Relaxed surfaces of Hg3Hf5Re3 (P4/mmm)

Miller indices refer to the conventional cell with roughly a = 3.3 Å, c = 38.7 Å. A slab's termination, or an adsorbate's site, needn't be the most stable one. Unless it was free, the lattice is the bulk crystal's, which may come from another functional.

A (001) slab (10 Hf, 6 Hg and 6 Re atoms), relaxed in r2SCAN with the first 17 atoms held:
22
Lattice="3.3056 0 0 0 3.3056 0 0 0 51.8539" pbc="T T F"
Hf 0 0 11.627
Re 1.653 1.653 13.183
Hf 0 0 14.749
Hg 1.653 1.653 16.731
Hf 0 0 18.672
Re 1.653 1.653 20.163
Hf 0 0 21.836
Re 1.653 1.653 23.512
Hf 0 0 24.996
Hg 1.653 1.653 26.963
Hf 0 0 28.93
Re 1.653 1.653 30.414
Hf 0 0 32.09
Re 1.653 1.653 33.763
Hf 0 0 35.254
Hg 1.653 1.653 37.195
Hf 0 0 39.177
Hg 0 0 6.999
Hg 1.653 1.653 9.552
Re 1.653 1.653 40.736
Hf 0 0 42.32
Hg 1.653 1.653 44.317

A (001) slab (20 Hf, 12 Hg and 12 Re atoms), relaxed in r2SCAN:
44
Lattice="3.3056 0 0 0 6.6112 0 0 0 53.9259" pbc="T T F"
Hg 0 0 7.579
Hg 1.653 1.729 9.538
Hg 1.653 4.882 9.538
Hf 0 0 11.62
Hf 0 3.306 11.603
Re 1.653 1.656 13.175
Re 1.653 4.956 13.175
Hf 0 0 14.749
Hf 0 3.306 14.736
Hg 1.653 1.65 16.72
Hg 1.653 4.961 16.72
Hf 0 0 18.672
Hf 0 3.306 18.669
Re 1.653 1.654 20.158
Re 1.653 4.958 20.158
Hf 0 0 21.833
Hf 0 3.306 21.831
Re 1.653 1.653 23.509
Re 1.653 4.958 23.509
Hf 0 0 24.991
Hf 0 3.306 24.992
Hg 1.653 1.653 26.963
Hg 1.653 4.958 26.963
Hf 0 0 28.934
Hf 0 3.306 28.935
Re 1.653 1.652 30.417
Re 1.653 4.959 30.417
Hf 0 0 32.094
Hf 0 3.306 32.093
Re 1.653 1.652 33.768
Re 1.653 4.959 33.768
Hf 0 0 35.257
Hf 0 3.306 35.254
Hg 1.653 1.655 37.206
Hg 1.653 4.956 37.206
Hf 0 0 39.19
Hf 0 3.306 39.177
Re 1.653 1.65 40.751
Re 1.653 4.961 40.751
Hf 0 0 42.323
Hf 0 3.306 42.306
Hg 1.653 1.576 44.388
Hg 1.653 5.035 44.388
Hg 0 3.306 46.347

A (001) slab with H added as an adsorbate (1 H, 40 Hf, 24 Hg and 24 Re atoms), relaxed in r2SCAN with the first 44 atoms held:
89
Lattice="6.6112 0 0 0 6.6112 0 0 0 51.8539" pbc="T T F"
Hg 1.653 1.653 6.283
Hg 4.958 1.653 6.283
Hg 1.653 4.958 6.283
Hg 4.958 4.958 6.283
Hf 0 0 8.281
Hf 3.306 0 8.281
Hf 0 3.306 8.281
Hf 3.306 3.306 8.281
Re 1.653 1.653 9.861
Re 4.958 1.653 9.861
Re 1.653 4.958 9.861
Re 4.958 4.958 9.861
Hf 0 0 11.427
Hf 3.306 0 11.427
Hf 0 3.306 11.427
Hf 3.306 3.306 11.427
Hg 1.653 1.653 13.409
Hg 4.958 1.653 13.409
Hg 1.653 4.958 13.409
Hg 4.958 4.958 13.409
Hf 0 0 15.35
Hf 3.306 0 15.35
Hf 0 3.306 15.35
Hf 3.306 3.306 15.35
Re 1.653 1.653 16.841
Re 4.958 1.653 16.841
Re 1.653 4.958 16.841
Re 4.958 4.958 16.841
Hf 0 0 18.514
Hf 3.306 0 18.514
Hf 0 3.306 18.514
Hf 3.306 3.306 18.514
Re 1.653 1.653 20.19
Re 4.958 1.653 20.19
Re 1.653 4.958 20.19
Re 4.958 4.958 20.19
Hf 0 0 21.674
Hf 3.306 0 21.674
Hf 0 3.306 21.674
Hf 3.306 3.306 21.674
Hg 1.653 1.653 23.641
Hg 4.958 1.653 23.641
Hg 1.653 4.958 23.641
Hg 4.958 4.958 23.641
Hf 0.001 0 25.62
Hf 3.306 0 25.62
Hf 0.001 3.305 25.62
Hf 3.306 3.305 25.62
Re 1.654 1.653 27.104
Re 4.96 1.653 27.104
Re 1.654 4.958 27.103
Re 4.96 4.958 27.103
Hf 0.002 3.307 28.777
Hf 3.308 3.307 28.777
Hf 0.002 6.61 28.777
Hf 3.308 6.61 28.777
Re 1.656 1.653 30.446
Re 4.962 1.653 30.446
Re 1.656 4.958 30.454
Re 4.962 4.958 30.454
Hf 0.004 0.007 31.935
Hf 3.31 0.007 31.935
Hf 0.004 3.299 31.935
Hf 3.31 3.299 31.935
Hg 1.659 1.653 33.927
Hg 4.961 1.653 33.929
Hg 1.651 4.958 33.861
Hg 4.968 4.958 33.861
Hf 0.005 3.331 35.896
Hf 3.31 3.334 35.883
Hf 0.005 6.586 35.896
Hf 3.31 6.582 35.883
Re 1.665 1.653 37.413
Re 4.957 1.653 37.411
Re 1.661 4.958 37.455
Re 4.96 4.958 37.457
Hf 3.312 0.025 39.012
Hf 0.006 0.085 39.048
Hf 0.006 3.221 39.048
Hf 3.312 3.281 39.012
H 0.004 1.653 40.26
Hg 1.631 4.958 40.965
Hg 4.994 4.958 40.964
Hg 1.877 1.653 41.299
Hg 4.747 1.653 41.306
Hg 1.62 3.384 43.771
Hg 5.042 3.385 43.771
Hg 1.62 6.533 43.771
Hg 5.042 6.532 43.771

A (001) slab with H added as an adsorbate (1 H, 40 Hf, 24 Hg and 24 Re atoms), relaxed in r2SCAN with the first 44 atoms held:
89
Lattice="6.6112 0 0 0 6.6112 0 0 0 51.8539" pbc="T T F"
Hg 0 0 5.761
Hg 3.306 0 5.761
Hg 0 3.306 5.761
Hg 3.306 3.306 5.761
Hg 1.653 1.653 8.306
Hg 4.958 1.653 8.306
Hg 1.653 4.958 8.306
Hg 4.958 4.958 8.306
Hf 0 0 10.377
Hf 3.306 0 10.377
Hf 0 3.306 10.377
Hf 3.306 3.306 10.377
Re 1.653 1.653 11.933
Re 4.958 1.653 11.933
Re 1.653 4.958 11.933
Re 4.958 4.958 11.933
Hf 0 0 13.499
Hf 3.306 0 13.499
Hf 0 3.306 13.499
Hf 3.306 3.306 13.499
Hg 1.653 1.653 15.481
Hg 4.958 1.653 15.481
Hg 1.653 4.958 15.481
Hg 4.958 4.958 15.481
Hf 0 0 17.422
Hf 3.306 0 17.422
Hf 0 3.306 17.422
Hf 3.306 3.306 17.422
Re 1.653 1.653 18.913
Re 4.958 1.653 18.913
Re 1.653 4.958 18.913
Re 4.958 4.958 18.913
Hf 0 0 20.586
Hf 3.306 0 20.586
Hf 0 3.306 20.586
Hf 3.306 3.306 20.586
Re 1.653 1.653 22.262
Re 4.958 1.653 22.262
Re 1.653 4.958 22.262
Re 4.958 4.958 22.262
Hf 0 0 23.746
Hf 3.306 0 23.746
Hf 0 3.306 23.746
Hf 3.306 3.306 23.746
Hg 1.653 1.652 25.724
Hg 4.958 1.654 25.725
Hg 1.653 4.959 25.724
Hg 4.958 4.957 25.725
Hf 0 0 27.702
Hf 3.305 0 27.702
Hf 0 3.306 27.702
Hf 3.305 3.306 27.702
Re 1.653 1.653 29.186
Re 4.958 1.653 29.185
Re 1.653 4.958 29.186
Re 4.958 4.958 29.185
Hf 3.306 0 30.859
Hf 6.61 0 30.859
Hf 3.307 3.306 30.86
Hf 6.61 3.306 30.86
Re 1.653 1.653 32.53
Re 4.958 1.653 32.536
Re 1.653 4.958 32.53
Re 4.958 4.958 32.536
Hf 0.005 0 34.018
Hf 3.3 0 34.018
Hf 0.003 3.306 34.02
Hf 3.302 3.306 34.02
Hg 4.958 1.639 35.959
Hg 1.653 1.658 35.999
Hg 1.653 4.953 35.999
Hg 4.958 4.972 35.959
Hf 3.32 0 37.984
Hf 6.597 0 37.984
Hf 3.325 3.306 37.967
Hf 6.592 3.306 37.967
Re 1.653 1.66 39.513
Re 4.958 1.657 39.536
Re 1.653 4.952 39.513
Re 4.958 4.954 39.536
Hf 0.069 0 41.149
Hf 3.236 0 41.149
Hf 0.001 3.306 41.091
Hf 3.304 3.306 41.091
H 1.653 0 42.316
Hg 4.958 1.609 43.077
Hg 4.958 5.002 43.077
Hg 1.653 1.879 43.303
Hg 1.653 4.732 43.303

A (001) slab with H added as an adsorbate (1 H, 40 Hf, 24 Hg and 24 Re atoms), relaxed in r2SCAN with the first 44 atoms held:
89
Lattice="6.6112 0 0 0 6.6112 0 0 0 51.8539" pbc="T T F"
Hg 1.653 1.653 6.283
Hg 4.958 1.653 6.283
Hg 1.653 4.958 6.283
Hg 4.958 4.958 6.283
Hf 0 0 8.281
Hf 3.306 0 8.281
Hf 0 3.306 8.281
Hf 3.306 3.306 8.281
Re 1.653 1.653 9.861
Re 4.958 1.653 9.861
Re 1.653 4.958 9.861
Re 4.958 4.958 9.861
Hf 0 0 11.427
Hf 3.306 0 11.427
Hf 0 3.306 11.427
Hf 3.306 3.306 11.427
Hg 1.653 1.653 13.409
Hg 4.958 1.653 13.409
Hg 1.653 4.958 13.409
Hg 4.958 4.958 13.409
Hf 0 0 15.35
Hf 3.306 0 15.35
Hf 0 3.306 15.35
Hf 3.306 3.306 15.35
Re 1.653 1.653 16.841
Re 4.958 1.653 16.841
Re 1.653 4.958 16.841
Re 4.958 4.958 16.841
Hf 0 0 18.514
Hf 3.306 0 18.514
Hf 0 3.306 18.514
Hf 3.306 3.306 18.514
Re 1.653 1.653 20.19
Re 4.958 1.653 20.19
Re 1.653 4.958 20.19
Re 4.958 4.958 20.19
Hf 0 0 21.674
Hf 3.306 0 21.674
Hf 0 3.306 21.674
Hf 3.306 3.306 21.674
Hg 1.653 1.653 23.641
Hg 4.958 1.653 23.641
Hg 1.653 4.958 23.641
Hg 4.958 4.958 23.641
Hf 3.304 0 25.622
Hf 6.609 0 25.621
Hf 3.304 3.306 25.622
Hf 6.609 3.306 25.622
Re 1.649 1.653 27.105
Re 4.955 1.653 27.105
Re 1.649 4.959 27.105
Re 4.955 4.959 27.105
Hf 3.301 0 28.779
Hf 6.606 0 28.779
Hf 3.301 3.306 28.78
Hf 6.606 3.306 28.78
Re 1.648 1.654 30.452
Re 4.953 1.654 30.452
Re 1.648 4.959 30.452
Re 4.953 4.958 30.453
Hf 3.299 0.001 31.939
Hf 6.605 0.001 31.938
Hf 3.299 3.306 31.94
Hf 6.606 3.306 31.939
Hg 1.64 1.646 33.897
Hg 4.957 1.653 33.894
Hg 1.642 4.967 33.895
Hg 4.955 4.96 33.892
Hf 3.296 0.001 35.889
Hf 6.602 0 35.899
Hf 3.301 3.308 35.886
Hf 6.604 3.307 35.889
Re 4.959 1.648 37.448
Re 1.645 1.651 37.445
Re 1.645 4.964 37.447
Re 4.959 4.967 37.45
Hf 3.302 0.006 39.005
Hf 0.017 3.307 39.006
Hf 3.322 3.309 39.025
Hf 6.604 0.003 39.09
Hg 1.757 1.706 40.992
Hg 4.938 1.761 41.012
Hg 1.766 4.921 40.991
Hg 4.932 4.869 41.005
Hg 0.044 0.002 42.675
Hg 1.154 3.359 43.649
Hg 3.753 1.557 43.786
Hg 3.886 4.945 43.831
H 0.223 0.037 44.343

A (001) slab (40 Hf, 24 Hg and 24 Re atoms), relaxed in r2SCAN with the first 44 atoms held:
88
Lattice="6.6112 0 0 0 6.6112 0 0 0 51.8539" pbc="T T F"
Hg 1.653 1.653 6.283
Hg 4.958 1.653 6.283
Hg 1.653 4.958 6.283
Hg 4.958 4.958 6.283
Hf 0 0 8.281
Hf 3.306 0 8.281
Hf 0 3.306 8.281
Hf 3.306 3.306 8.281
Re 1.653 1.653 9.861
Re 4.958 1.653 9.861
Re 1.653 4.958 9.861
Re 4.958 4.958 9.861
Hf 0 0 11.427
Hf 3.306 0 11.427
Hf 0 3.306 11.427
Hf 3.306 3.306 11.427
Hg 1.653 1.653 13.409
Hg 4.958 1.653 13.409
Hg 1.653 4.958 13.409
Hg 4.958 4.958 13.409
Hf 0 0 15.35
Hf 3.306 0 15.35
Hf 0 3.306 15.35
Hf 3.306 3.306 15.35
Re 1.653 1.653 16.841
Re 4.958 1.653 16.841
Re 1.653 4.958 16.841
Re 4.958 4.958 16.841
Hf 0 0 18.514
Hf 3.306 0 18.514
Hf 0 3.306 18.514
Hf 3.306 3.306 18.514
Re 1.653 1.653 20.19
Re 4.958 1.653 20.19
Re 1.653 4.958 20.19
Re 4.958 4.958 20.19
Hf 0 0 21.674
Hf 3.306 0 21.674
Hf 0 3.306 21.674
Hf 3.306 3.306 21.674
Hg 1.653 1.653 23.641
Hg 4.958 1.653 23.641
Hg 1.653 4.958 23.641
Hg 4.958 4.958 23.641
Hf 0 0 25.621
Hf 3.306 0 25.621
Hf 0 3.306 25.621
Hf 3.306 3.306 25.621
Re 1.653 1.653 27.104
Re 4.959 1.653 27.104
Re 1.653 4.958 27.104
Re 4.959 4.958 27.104
Hf 0 0 28.778
Hf 3.306 0 28.778
Hf 0 3.305 28.778
Hf 3.306 3.306 28.778
Re 1.653 1.653 30.45
Re 4.959 1.653 30.45
Re 1.653 4.958 30.45
Re 4.959 4.958 30.45
Hf 0.001 0 31.936
Hf 3.306 0 31.937
Hf 0.001 3.306 31.936
Hf 3.306 3.306 31.937
Hg 1.656 1.653 33.893
Hg 4.96 1.653 33.893
Hg 1.654 4.958 33.895
Hg 4.962 4.958 33.895
Hf 0.004 0 35.89
Hf 3.309 0 35.891
Hf 0.004 3.306 35.89
Hf 3.309 3.305 35.891
Re 1.656 1.653 37.444
Re 4.962 1.653 37.444
Re 1.656 4.958 37.446
Re 4.961 4.958 37.444
Hf 0.004 0 39.034
Hf 3.311 0 39.034
Hf 0.004 3.306 39.034
Hf 3.311 3.305 39.034
Hg 1.659 1.653 41.04
Hg 4.968 1.653 41.042
Hg 1.662 4.958 41.045
Hg 4.967 4.958 41.047
Hg 1.629 0.003 43.677
Hg 4.921 0.004 43.681
Hg 1.629 3.302 43.677
Hg 4.921 3.301 43.681
